Relaxed structures: Al0.0625Ga0.9375As0.3125P0.6875/Al0.375Ga0.625As0.75P0.25 on Al0.375Ga0.625As0.75P0.25(110)

Each layer is strained to the substrate's lattice, and an alloy is one quasirandom cell.

Bulk Al0.0625Ga0.9375As0.3125P0.6875, strained in its (110) plane (1 Al, 5 As, 15 Ga and 11 P atoms), relaxed in r2SCAN+rVV10:
32
Lattice="7.9253 0 0 0 11.208 0 0 0 7.7149" pbc="T T T"
Ga 7.881 11.197 0.921
P 1.973 4.246 0.954
As 5.947 4.248 0.956
Ga 0.041 5.649 0.965
Al 3.917 5.643 0.958
As 1.976 9.785 0.958
P 5.952 9.779 0.958
Ga 4.011 11.162 0.962
As 0.002 1.408 2.907
As 3.961 1.412 2.909
Ga 5.948 2.838 2.944
Ga 1.977 2.87 2.895
P 0.002 7.014 2.907
P 3.961 7.014 2.908
Ga 1.974 8.362 2.944
Ga 5.952 8.385 2.897
P 1.973 4.247 4.83
P 5.953 4.248 4.83
Ga 3.968 5.599 4.83
Ga 7.92 5.61 4.822
P 1.974 9.781 4.83
P 5.952 9.78 4.828
Ga 3.958 11.115 4.825
Ga 0.006 11.151 4.862
As 3.963 1.413 6.735
P 7.924 1.405 6.733
Ga 1.934 2.828 6.747
Ga 5.991 2.802 6.7
P 0 7.014 6.738
P 3.962 7.014 6.738
Ga 1.981 8.349 6.701
Ga 5.945 8.377 6.747

Bulk Al0.375Ga0.625As0.75P0.25, strained in its (110) plane (6 Al, 12 As, 10 Ga and 4 P atoms), relaxed in r2SCAN+rVV10:
32
Lattice="7.9253 0 0 0 11.208 0 0 0 7.9253" pbc="T T T"
As 1.965 4.202 1
As 5.959 4.202 1.004
Ga 0.001 5.645 1.034
Ga 3.961 5.595 1.002
P 1.968 9.804 1.006
P 5.958 9.809 1.011
Ga 3.958 11.123 1.006
Al 0.003 11.167 1.036
Ga 1.941 8.404 2.927
Ga 5.985 8.405 2.928
P 0.003 1.379 2.954
As 3.963 1.384 2.958
Ga 1.941 2.763 2.964
Al 5.992 2.76 2.965
P 0 7.032 2.954
As 3.962 7.029 2.958
Al 0.001 0.038 4.906
As 1.965 4.207 4.94
As 5.959 4.207 4.938
Ga 3.961 5.619 4.943
Ga 0.001 5.669 4.905
As 1.963 9.801 4.94
As 5.963 9.802 4.94
Ga 3.96 11.188 4.941
Al 1.97 2.794 6.938
Al 5.954 2.802 6.939
As 7.922 7.031 6.948
As 3.963 1.375 6.951
As 7.924 1.369 6.952
As 3.964 7.027 6.95
Ga 1.975 8.446 6.981
Al 5.948 8.456 6.985

A superlattice of the two layers (14 Al, 34 As, 50 Ga and 30 P atoms), relaxed in r2SCAN:
128
Lattice="7.9253 0 0 0 11.208 0 0 0 31.2802" pbc="T T T"
P 1.984 4.237 1
As 5.938 4.242 0.986
Ga 0.044 5.618 1.003
Al 3.915 5.627 1.023
As 1.985 9.79 0.975
P 5.941 9.786 0.986
Ga 4.009 11.178 0.954
Ga 7.88 11.169 0.961
As 0 1.399 2.933
As 3.961 1.404 2.921
Ga 1.977 2.855 2.928
P 0 7.008 2.926
P 3.962 7.01 2.949
Ga 5.948 8.377 2.919
Ga 5.946 2.827 2.968
Ga 1.977 8.35 2.958
Ga 7.92 5.604 4.845
P 1.972 9.768 4.85
Ga 3.957 11.102 4.837
P 1.971 4.239 4.855
P 5.954 4.239 4.855
Ga 3.968 5.589 4.863
P 5.953 9.77 4.851
Ga 0.006 11.14 4.886
Ga 5.992 2.791 6.725
Ga 1.981 8.341 6.73
P 0 1.394 6.76
As 3.963 1.401 6.751
Ga 1.934 2.819 6.766
P 0 7.007 6.763
P 3.963 7.007 6.767
Ga 5.945 8.37 6.771
P 1.974 4.239 8.683
As 5.947 4.239 8.695
Ga 0.041 5.639 8.704
Al 3.918 5.634 8.698
As 1.976 9.775 8.707
P 5.953 9.772 8.696
Ga 4.011 11.155 8.701
Ga 7.882 11.189 8.667
Ga 1.978 2.865 10.62
P 3.963 7.004 10.645
Ga 5.953 8.372 10.632
As 0.003 1.401 10.654
As 3.962 1.406 10.651
Ga 5.949 2.835 10.688
P 0.001 7.002 10.65
Ga 1.975 8.349 10.696
P 1.976 4.243 12.549
P 5.951 4.243 12.581
Ga 3.966 5.603 12.576
Ga 7.924 5.609 12.577
P 1.977 9.769 12.589
P 5.95 9.769 12.556
Ga 0.004 11.132 12.605
Ga 3.961 11.103 12.567
Ga 1.931 2.773 14.416
Ga 5.997 2.773 14.435
P 0.001 1.371 14.482
As 3.964 1.376 14.492
P 0.001 7.036 14.487
P 3.963 7.03 14.479
Ga 1.98 8.381 14.501
Ga 5.946 8.385 14.483
As 1.955 4.217 16.39
As 5.97 4.216 16.407
Ga 3.965 5.613 16.371
Ga 7.923 5.684 16.427
P 1.958 9.802 16.416
P 5.967 9.802 16.404
Ga 3.96 11.108 16.442
Al 0.003 11.194 16.419
As 3.962 7.036 18.347
Ga 1.937 8.419 18.34
Ga 5.988 8.418 18.332
P 0 1.387 18.353
As 3.965 1.391 18.376
Ga 1.939 2.774 18.362
Al 5.992 2.773 18.371
P 0 7.042 18.367
Al 0 0.047 20.308
As 1.965 4.212 20.345
As 5.958 4.214 20.344
Ga 3.961 5.627 20.339
Ga 0 5.674 20.313
As 5.962 9.812 20.348
As 1.962 9.812 20.35
Ga 3.959 11.2 20.358
Al 1.97 2.803 22.348
Al 5.954 2.809 22.344
As 3.963 1.387 22.363
As 7.923 1.378 22.354
As 3.964 7.033 22.35
As 7.921 7.037 22.354
Ga 1.974 8.451 22.384
Al 5.948 8.462 22.39
As 1.964 4.208 24.342
As 5.959 4.208 24.334
Ga 3.961 5.602 24.331
P 1.967 9.813 24.326
P 5.958 9.816 24.341
Ga 3.958 11.129 24.335
Ga 0 5.651 24.366
Al 0.002 11.174 24.36
Ga 1.94 8.417 26.244
P 0.002 1.383 26.277
As 3.964 1.389 26.285
Ga 1.94 2.765 26.309
Al 5.991 2.762 26.291
P 0 7.043 26.281
As 3.961 7.038 26.289
Ga 5.984 8.418 26.265
Al 0.001 0.057 28.236
Ga 0 5.669 28.223
As 1.959 9.816 28.248
As 1.963 4.206 28.294
As 5.963 4.209 28.257
Ga 3.963 5.613 28.267
As 5.965 9.815 28.284
Ga 3.958 11.202 28.272
Ga 1.979 8.416 30.247
As 0.002 1.415 30.27
As 3.962 1.417 30.265
Al 5.95 2.833 30.277
Al 1.976 2.854 30.346
As 3.965 7.006 30.281
As 7.92 7.012 30.268
Al 5.943 8.443 30.313
